Relaxed surfaces of Ni3In2Sn (Pmma)

Miller indices refer to the conventional cell with roughly a = 5.2 Å, b = 4.3 Å, c = 9.1 Å. A slab's termination, or an adsorbate's site, needn't be the most stable one. Unless it was free, the lattice is the bulk crystal's, which may come from another functional.

A (010) slab (8 In, 12 Ni and 4 Sn atoms), relaxed in RPBE with the first 12 atoms held:
24
Lattice="5.3577 0 0 0 9.2931 0 0 0 20.9034" pbc="T T F"
In 1.339 3.888 5.813
In 4.018 5.405 5.813
Sn 1.339 0.802 5.88
Sn 4.018 8.491 5.88
Ni 0 0 8.108
Ni 2.679 0 8.108
Ni 1.339 2.31 8.108
In 4.018 2.346 8.108
Ni 0 4.647 8.108
Ni 2.679 4.647 8.108
In 1.339 6.947 8.108
Ni 4.018 6.983 8.108
Sn 1.339 0.811 10.265
In 1.339 3.902 10.304
In 4.018 5.391 10.304
Sn 4.018 8.482 10.265
Ni 0 0 12.331
Ni 2.679 0 12.331
Ni 1.339 2.314 12.39
Ni 0 4.647 12.447
Ni 2.679 4.647 12.447
Ni 4.018 6.979 12.39
In 4.018 2.317 12.759
In 1.339 6.976 12.759

A (010) slab (8 In, 12 Ni and 4 Sn atoms), relaxed in RPBE with the first 12 atoms held:
24
Lattice="5.3577 0 0 0 9.2931 0 0 0 20.9034" pbc="T T F"
In 4.018 2.321 5.634
In 1.339 6.972 5.634
Ni 0 0 6.041
Ni 2.679 0 6.041
Ni 1.339 2.324 6.003
Ni 0 4.647 5.964
Ni 2.679 4.647 5.964
Ni 4.018 6.969 6.003
Sn 1.339 0.798 8.108
In 1.339 3.892 8.108
In 4.018 5.401 8.108
Sn 4.018 8.495 8.108
Ni 0 0 10.255
Ni 2.679 0 10.255
Ni 1.339 2.326 10.27
Ni 0 4.647 10.307
Ni 2.679 4.647 10.307
Ni 4.018 6.968 10.27
In 4.018 2.336 10.405
In 1.339 6.957 10.405
Sn 1.339 0.801 12.498
Sn 4.018 8.492 12.498
In 1.339 3.885 12.598
In 4.018 5.408 12.598

A (010) slab with H added as an adsorbate (1 H, 16 In, 24 Ni and 8 Sn atoms), relaxed in RPBE with the first 24 atoms held:
49
Lattice="-10.7154 0 0 -5.3577 -9.2931 0 0 0 20.9034" pbc="T T F"
In -9.376 -5.405 5.813
In -4.018 -5.405 5.813
In -12.055 -3.888 5.813
In -6.697 -3.888 5.813
Sn -14.734 -8.491 5.88
Sn -9.376 -8.491 5.88
Sn -6.697 -0.802 5.88
Sn -1.339 -0.802 5.88
Ni -14.734 -6.983 8.108
Ni -9.376 -6.983 8.108
In -12.055 -6.947 8.108
In -6.697 -6.947 8.108
Ni -10.715 -4.647 8.108
Ni -8.037 -4.647 8.108
Ni -5.358 -4.647 8.108
Ni -2.679 -4.647 8.108
In -9.376 -2.346 8.108
Ni -6.697 -2.31 8.108
In -4.018 -2.346 8.108
Ni -1.339 -2.31 8.108
Ni -8.037 0 8.108
Ni -5.358 0 8.108
Ni -2.679 0 8.108
Ni 0 0 8.108
Sn -14.734 -8.464 10.266
Sn -9.376 -8.481 10.258
In -9.376 -5.391 10.294
In -4.018 -5.39 10.296
In -12.072 -3.912 10.301
In -6.68 -3.912 10.301
Sn -6.702 -0.819 10.258
Sn -1.335 -0.819 10.258
Ni -13.397 -9.289 12.317
Ni -5.355 -9.289 12.317
Ni -5.357 -0.005 12.316
Ni -2.68 -0.005 12.316
Ni -9.376 -6.979 12.378
Ni -4.018 -6.971 12.442
Ni -10.721 -4.648 12.428
Ni -8.03 -4.648 12.428
Ni -12.056 -2.328 12.377
Ni -6.696 -2.328 12.377
Ni -13.392 -4.647 12.494
Ni -5.36 -4.647 12.494
In -12.038 -6.986 12.744
In -6.714 -6.986 12.744
In -9.376 -2.32 12.718
In -4.018 -2.307 12.754
H -4.018 -5.439 13.209

A (010) slab with H added as an adsorbate (1 H, 16 In, 24 Ni and 8 Sn atoms), relaxed in RPBE with the first 24 atoms held:
49
Lattice="-10.7154 0 0 -5.3577 -9.2931 0 0 0 20.9034" pbc="T T F"
In -9.376 -5.405 5.813
In -4.018 -5.405 5.813
In -12.055 -3.888 5.813
In -6.697 -3.888 5.813
Sn -14.734 -8.491 5.88
Sn -9.376 -8.491 5.88
Sn -6.697 -0.802 5.88
Sn -1.339 -0.802 5.88
Ni -14.734 -6.983 8.108
Ni -9.376 -6.983 8.108
In -12.055 -6.947 8.108
In -6.697 -6.947 8.108
Ni -10.715 -4.647 8.108
Ni -8.037 -4.647 8.108
Ni -5.358 -4.647 8.108
Ni -2.679 -4.647 8.108
In -9.376 -2.346 8.108
Ni -6.697 -2.31 8.108
In -4.018 -2.346 8.108
Ni -1.339 -2.31 8.108
Ni -8.037 0 8.108
Ni -5.358 0 8.108
Ni -2.679 0 8.108
Ni 0 0 8.108
Sn -14.75 -8.486 10.269
Sn -9.359 -8.486 10.269
In -9.381 -5.396 10.296
In -4.013 -5.396 10.296
In -12.055 -3.879 10.305
In -6.697 -3.901 10.293
Sn -6.697 -0.807 10.258
Sn -1.339 -0.816 10.251
Ni -8.042 -0.001 12.319
Ni -5.352 -0.001 12.319
Ni -14.738 -6.981 12.382
Ni -9.372 -6.981 12.382
Ni -13.39 -4.642 12.432
Ni -10.72 -4.642 12.432
Ni -8.038 -4.645 12.432
Ni -5.356 -4.645 12.432
Ni -6.697 -2.315 12.378
Ni -1.339 -2.307 12.447
Ni -2.664 -0.008 12.381
Ni -0.014 -0.008 12.381
In -12.055 -6.974 12.71
In -6.697 -6.954 12.74
In -9.363 -2.326 12.749
In -4.031 -2.326 12.749
H -1.339 -0.76 13.188

A (010) slab with Cl added as an adsorbate (1 Cl, 16 In, 24 Ni and 8 Sn atoms), relaxed in RPBE with the first 24 atoms held:
49
Lattice="-10.7154 0 0 -5.3577 -9.2931 0 0 0 20.9034" pbc="T T F"
In -9.376 -5.405 5.813
In -4.018 -5.405 5.813
In -12.055 -3.888 5.813
In -6.697 -3.888 5.813
Sn -14.734 -8.491 5.88
Sn -9.376 -8.491 5.88
Sn -6.697 -0.802 5.88
Sn -1.339 -0.802 5.88
Ni -14.734 -6.983 8.108
Ni -9.376 -6.983 8.108
In -12.055 -6.947 8.108
In -6.697 -6.947 8.108
Ni -10.715 -4.647 8.108
Ni -8.037 -4.647 8.108
Ni -5.358 -4.647 8.108
Ni -2.679 -4.647 8.108
In -9.376 -2.346 8.108
Ni -6.697 -2.31 8.108
In -4.018 -2.346 8.108
Ni -1.339 -2.31 8.108
Ni -8.037 0 8.108
Ni -5.358 0 8.108
Ni -2.679 0 8.108
Ni 0 0 8.108
Sn -6.697 -0.809 10.245
Sn -14.742 -8.47 10.251
Sn -9.367 -8.47 10.251
In -9.397 -5.375 10.311
In -3.997 -5.375 10.311
In -12.055 -3.902 10.34
In -6.697 -3.913 10.285
Sn -1.339 -0.826 10.277
Ni -16.063 -9.277 12.322
Ni -13.393 -9.285 12.302
Ni -10.717 -9.285 12.302
Ni -8.047 -9.277 12.322
Ni -9.368 -6.979 12.38
Ni -4.027 -6.979 12.38
Ni -8.022 -4.644 12.433
Ni -5.373 -4.644 12.433
Ni -6.697 -2.311 12.357
Ni -10.672 -4.666 12.529
Ni -2.722 -4.666 12.529
Ni -1.339 -2.259 12.464
In -12.055 -7.014 12.683
In -6.697 -6.97 12.715
In -9.327 -2.292 12.659
In -4.068 -2.292 12.659
Cl -12.055 -3.818 14.23

A (010) slab with Cl added as an adsorbate (1 Cl, 16 In, 24 Ni and 8 Sn atoms), relaxed in RPBE with the first 24 atoms held:
49
Lattice="-10.7154 0 0 -5.3577 -9.2931 0 0 0 20.9034" pbc="T T F"
In -9.376 -5.405 5.813
In -4.018 -5.405 5.813
In -12.055 -3.888 5.813
In -6.697 -3.888 5.813
Sn -14.734 -8.491 5.88
Sn -9.376 -8.491 5.88
Sn -6.697 -0.802 5.88
Sn -1.339 -0.802 5.88
Ni -14.734 -6.983 8.108
Ni -9.376 -6.983 8.108
In -12.055 -6.947 8.108
In -6.697 -6.947 8.108
Ni -10.715 -4.647 8.108
Ni -8.037 -4.647 8.108
Ni -5.358 -4.647 8.108
Ni -2.679 -4.647 8.108
In -9.376 -2.346 8.108
Ni -6.697 -2.31 8.108
In -4.018 -2.346 8.108
Ni -1.339 -2.31 8.108
Ni -8.037 0 8.108
Ni -5.358 0 8.108
Ni -2.679 0 8.108
Ni 0 0 8.108
Sn -14.734 -8.483 10.283
Sn -9.376 -8.498 10.251
In -9.376 -5.394 10.28
In -4.018 -5.422 10.316
In -12.068 -3.898 10.288
In -6.683 -3.898 10.287
Sn -6.718 -0.804 10.281
Sn -1.318 -0.804 10.281
Ni -5.344 -0.005 12.326
Ni -2.692 -0.005 12.325
Ni -9.376 -6.984 12.361
Ni -10.719 -4.655 12.416
Ni -8.033 -4.655 12.416
Ni -5.361 -4.64 12.439
Ni -2.675 -4.64 12.439
Ni -6.69 -2.334 12.384
Ni -1.347 -2.334 12.383
Ni -8.018 -0.017 12.391
Ni -0.019 -0.017 12.391
Ni -4.019 -6.955 12.468
In -9.376 -2.384 12.642
In -12.015 -6.953 12.666
In -6.737 -6.953 12.667
In -4.018 -2.326 12.713
Cl -14.734 -8.583 14.209

A (010) slab with Cl added as an adsorbate (1 Cl, 16 In, 24 Ni and 8 Sn atoms), relaxed in RPBE with the first 24 atoms held:
49
Lattice="-10.7154 0 0 -5.3577 -9.2931 0 0 0 20.9034" pbc="T T F"
In -9.376 -5.405 5.813
In -4.018 -5.405 5.813
In -12.055 -3.888 5.813
In -6.697 -3.888 5.813
Sn -14.734 -8.491 5.88
Sn -9.376 -8.491 5.88
Sn -6.697 -0.802 5.88
Sn -1.339 -0.802 5.88
Ni -14.734 -6.983 8.108
Ni -9.376 -6.983 8.108
In -12.055 -6.947 8.108
In -6.697 -6.947 8.108
Ni -10.715 -4.647 8.108
Ni -8.037 -4.647 8.108
Ni -5.358 -4.647 8.108
Ni -2.679 -4.647 8.108
In -9.376 -2.346 8.108
Ni -6.697 -2.31 8.108
In -4.018 -2.346 8.108
Ni -1.339 -2.31 8.108
Ni -8.037 0 8.108
Ni -5.358 0 8.108
Ni -2.679 0 8.108
Ni 0 0 8.108
Sn -14.752 -8.492 10.288
Sn -9.375 -8.485 10.256
In -9.381 -5.394 10.295
In -4.014 -5.393 10.296
In -12.059 -3.9 10.296
In -6.692 -3.899 10.295
Sn -6.698 -0.808 10.256
Sn -1.321 -0.801 10.288
Ni -8.003 0 12.321
Ni -5.358 0 12.329
Ni -2.713 0 12.321
Ni -9.382 -6.984 12.38
Ni -14.715 -6.948 12.386
Ni -10.723 -4.652 12.439
Ni -8.037 -4.647 12.435
Ni -5.35 -4.641 12.439
Ni -2.679 -4.647 12.448
Ni -6.692 -2.309 12.38
Ni -1.358 -2.345 12.386
Ni 0 0 12.42
In -6.712 -6.941 12.704
In -9.361 -2.352 12.704
In -12.042 -6.968 12.771
In -4.031 -2.325 12.771
Cl 0 0 14.656
